Relaxed structures: P6222 NbSi2(10-10) on Pm-3m CoAl(110)

1 cell of NbSi2(10-10) on 3 of CoAl(110), with [1-210] along [1-11]; the film is strained by +4.9% and +2.0% in the plane and −1.2% along its normal. The learned potential PET-MAD placed the film on the substrate, for up to three pairs of terminations. DFT then relaxed up to 6 Å on each side of the interface, with the rest of the substrate held and the rest of the film rigid, and the same atoms of each slab alone.

The interface (18 Al, 18 Co, 9 Nb and 18 Si atoms), relaxed in r2SCAN+rVV10:
63
Lattice="2.8165 3.9832 0 -5.633 3.9832 0 0 0 35.84" pbc="T T F"
Al -4.224 3.988 6.64
Al -1.408 3.988 6.64
Al 1.409 3.988 6.64
Co -2.816 1.994 6.799
Co 0.001 1.994 6.799
Co -2.816 5.978 6.799
Al -1.408 1.991 8.69
Al 1.408 1.991 8.69
Co -5.633 3.982 8.736
Co -2.816 3.982 8.736
Co 0.001 3.982 8.736
Al -1.408 5.974 8.69
Co -2.816 1.992 10.693
Co 0 1.992 10.693
Al -4.225 3.983 10.683
Al -1.409 3.983 10.683
Al 1.408 3.983 10.683
Co -2.816 5.975 10.693
Co 0 0 12.692
Al -1.408 1.988 12.675
Al 1.408 1.992 12.684
Co -2.821 3.986 12.68
Co 0.004 3.98 12.68
Al -1.408 5.978 12.675
Al -1.408 3.984 14.618
Co -2.816 1.992 14.676
Co -0.008 1.981 14.691
Al -4.226 3.988 14.676
Al 1.41 3.979 14.676
Co -2.808 5.986 14.691
Co -0.08 3.927 16.625
Co -2.736 4.041 16.624
Al -1.456 1.954 16.703
Al 1.409 1.993 16.669
Al -1.361 6.014 16.703
Co 0.001 0.001 16.774
Si 1.181 3.906 18.39
Si -3.996 4.063 18.39
Si -1.408 3.985 18.532
Nb -0.201 1.74 19.386
Nb -2.615 6.23 19.386
Si -2.816 1.994 20.191
Si 1.23 3.71 20.833
Si -4.046 4.261 20.834
Nb -1.408 3.986 21.382
Si -0.277 1.635 22.098
Si -2.539 6.336 22.098
Si -2.815 1.994 22.747
Nb 1.164 3.661 23.47
Nb -3.98 4.31 23.471
Si -1.406 3.988 24.217
Si -0.192 1.719 24.863
Si -2.618 6.257 24.862
Nb -2.815 1.993 25.49
Si 1.165 3.604 26.161
Si -3.972 4.365 26.159
Si -1.406 3.984 26.726
Nb -0.25 1.682 27.551
Nb -2.563 6.278 27.551
Si -2.813 1.996 28.304
Si 1.064 3.645 28.776
Si -3.891 4.327 28.788
Nb -1.41 3.992 29.301

The strained slab of P6222 NbSi2(10-10) alone (9 Nb and 18 Si atoms), relaxed in r2SCAN+rVV10:
27
Lattice="2.8165 3.9832 0 -5.633 3.9832 0 0 0 24" pbc="T T F"
Si 1.042 3.866 6.501
Si -3.843 4.095 6.509
Si -1.4 3.988 6.925
Nb -0.228 1.673 7.527
Nb -2.585 6.296 7.526
Si -2.813 1.995 8.264
Si 1.227 3.692 8.953
Si -4.042 4.283 8.957
Nb -1.406 3.987 9.614
Si -0.274 1.629 10.207
Si -2.54 6.345 10.206
Si -2.815 1.996 10.873
Nb 1.165 3.662 11.607
Nb -3.979 4.312 11.608
Si -1.405 3.989 12.355
Si -0.191 1.72 13
Si -2.616 6.258 12.999
Nb -2.813 1.994 13.627
Si 1.167 3.605 14.299
Si -3.97 4.367 14.296
Si -1.404 3.985 14.863
Nb -0.248 1.683 15.688
Nb -2.562 6.28 15.688
Si -2.811 1.997 16.442
Si 1.065 3.646 16.913
Si -3.89 4.328 16.926
Nb -1.408 3.993 17.439

The interface (18 Al, 18 Co, 9 Nb and 18 Si atoms), relaxed in r2SCAN+rVV10:
63
Lattice="2.8165 3.9832 0 -5.633 3.9832 0 0 0 38.4" pbc="T T F"
Al -4.224 3.988 7.679
Al -1.408 3.988 7.679
Al 1.409 3.988 7.679
Co -2.816 1.994 7.838
Co 0.001 1.994 7.838
Co -2.816 5.978 7.838
Al -1.408 1.991 9.729
Al 1.408 1.991 9.729
Al -1.408 5.974 9.729
Co -5.633 3.982 9.775
Co -2.816 3.982 9.775
Co 0.001 3.982 9.775
Co -2.816 1.992 11.732
Co 0 1.992 11.732
Al -4.225 3.983 11.723
Al -1.409 3.983 11.723
Al 1.408 3.983 11.723
Co -2.816 5.975 11.732
Al -1.403 1.991 13.721
Al 1.403 1.991 13.721
Co -2.817 3.983 13.721
Co 0.001 3.984 13.717
Co 2.815 3.981 13.717
Al -1.408 5.974 13.723
Co -2.805 1.984 15.715
Co 0 1.99 15.733
Al -4.225 3.993 15.697
Al -1.409 3.972 15.697
Al 1.408 3.982 15.703
Co -2.829 5.98 15.715
Al -1.409 5.973 17.636
Co -5.62 3.993 17.689
Co -2.817 3.982 17.701
Co -0.014 3.97 17.689
Al -1.416 1.95 17.82
Al 1.415 2.03 17.822
Si -4.317 3.91 19.479
Si -1.319 4.052 19.479
Nb 1.406 3.982 20.085
Si -2.506 2.282 20.773
Si -3.135 5.681 20.773
Si -0.003 1.99 21.336
Nb -4.466 3.652 22.04
Nb -1.175 4.311 22.04
Si 1.404 3.982 22.825
Si -2.614 2.28 23.465
Si -3.027 5.683 23.465
Nb -0.004 1.99 24.096
Si -4.498 3.597 24.778
Si -1.143 4.368 24.778
Si 1.403 3.98 25.417
Nb -2.573 2.307 26.164
Nb -3.065 5.655 26.164
Si -0.002 1.99 26.918
Si -4.419 3.704 27.514
Si -1.215 4.264 27.521
Nb 1.408 3.978 28.152
Si -2.492 2.381 28.96
Si -3.136 5.579 28.954
Si 0.005 1.999 29.512
Nb -4.573 3.607 30.101
Nb -1.063 4.362 30.108
Si 1.419 4.047 30.808

The strained slab of P6222 NbSi2(10-10) alone (9 Nb and 18 Si atoms), relaxed in r2SCAN+rVV10:
27
Lattice="2.8165 3.9832 0 -5.633 3.9832 0 0 0 25.6" pbc="T T F"
Si -2.043 7.127 7.025
Si -0.813 2.669 7.217
Nb 1.376 4.03 7.912
Si -2.932 2.344 8.167
Si -3.16 5.678 8.554
Si 0.145 1.945 9.192
Nb -1.168 4.342 9.681
Nb -4.483 3.643 9.81
Si 1.389 3.997 10.565
Si -2.619 2.273 11.133
Si -3.012 5.675 11.193
Nb -0.015 2.004 11.823
Si -4.498 3.596 12.48
Si -1.143 4.367 12.48
Si 1.403 3.979 13.119
Nb -2.574 2.305 13.866
Nb -3.065 5.654 13.866
Si -0.002 1.989 14.619
Si -4.419 3.703 15.216
Si -1.215 4.263 15.223
Nb 1.408 3.977 15.854
Si -2.492 2.38 16.662
Si -3.136 5.578 16.656
Si 0.005 1.998 17.214
Nb -4.573 3.606 17.803
Nb -1.063 4.361 17.81
Si 1.419 4.046 18.51

The interface (18 Al, 18 Co, 9 Nb and 18 Si atoms), relaxed in r2SCAN+rVV10:
63
Lattice="2.8165 3.9832 0 -5.633 3.9832 0 0 0 35.84" pbc="T T F"
Al -4.224 3.988 6.631
Al -1.408 3.988 6.631
Al 1.409 3.988 6.631
Co -2.816 1.994 6.79
Co 0.001 1.994 6.79
Co -2.816 5.978 6.79
Al -1.408 1.991 8.681
Al 1.408 1.991 8.681
Co -5.633 3.982 8.727
Co -2.816 3.982 8.727
Co 0.001 3.982 8.727
Al -1.408 5.974 8.681
Co -2.816 1.992 10.684
Co 0 1.992 10.684
Al -4.225 3.983 10.675
Al -1.409 3.983 10.675
Al 1.408 3.983 10.675
Co -2.816 5.975 10.684
Al -1.415 1.992 12.666
Co -5.627 3.985 12.664
Co -2.817 3.982 12.686
Co -0.006 3.98 12.664
Al -4.218 5.973 12.666
Al -1.408 5.974 12.67
Co 0 1.99 14.631
Al 1.408 3.982 14.615
Al -4.187 3.988 14.679
Al -1.447 3.976 14.679
Co -2.8 5.984 14.674
Co -0.017 5.963 14.674
Co 0.023 3.988 16.555
Co 2.793 3.975 16.555
Al -1.388 2.037 16.68
Al -4.245 5.926 16.679
Al -1.409 5.973 16.719
Co -2.817 3.982 17.037
Nb 1.408 3.981 18.592
Si -4.492 3.784 18.701
Si -1.143 4.178 18.7
Si -0.001 1.99 19.58
Nb -2.629 2.264 20.078
Nb -3.006 5.697 20.078
Si 1.407 3.981 21.148
Si -4.466 3.637 21.521
Si -1.169 4.324 21.521
Nb -0.001 1.989 22.282
Si -2.632 2.281 22.829
Si -3.003 5.68 22.828
Si 1.408 3.981 23.591
Nb -4.47 3.655 24.263
Nb -1.164 4.306 24.262
Si -0.001 1.991 25.031
Si -2.526 2.359 25.627
Si -3.107 5.609 25.626
Nb 1.406 3.98 26.271
Si -4.372 3.663 26.858
Si -1.263 4.311 26.857
Si 0 1.991 27.678
Nb -2.595 2.273 28.32
Nb -3.051 5.675 28.323
Si 1.403 3.977 28.974
Si -4.569 3.874 29.305
Si -1.068 4.067 29.29

The strained slab of P6222 NbSi2(10-10) alone (9 Nb and 18 Si atoms), relaxed in r2SCAN+rVV10:
27
Lattice="2.8165 3.9832 0 -5.633 3.9832 0 0 0 24" pbc="T T F"
Nb 1.405 3.981 6.547
Si -1.042 4.328 7.049
Si -4.597 3.63 7.05
Si -0.003 1.989 7.554
Nb -2.558 2.345 8.279
Nb -3.081 5.614 8.279
Si 1.405 3.98 9.121
Si -4.513 3.595 9.675
Si -1.125 4.364 9.675
Nb -0.004 1.988 10.357
Si -2.625 2.286 10.98
Si -3.016 5.672 10.979
Si 1.404 3.98 11.681
Nb -4.474 3.654 12.394
Nb -1.168 4.304 12.393
Si -0.004 1.99 13.163
Si -2.53 2.358 13.758
Si -3.11 5.607 13.758
Nb 1.403 3.979 14.402
Si -4.375 3.661 14.989
Si -1.266 4.31 14.988
Si -0.004 1.989 15.809
Nb -2.598 2.272 16.452
Nb -3.055 5.673 16.454
Si 1.4 3.975 17.105
Si -4.572 3.872 17.436
Si -1.071 4.065 17.422
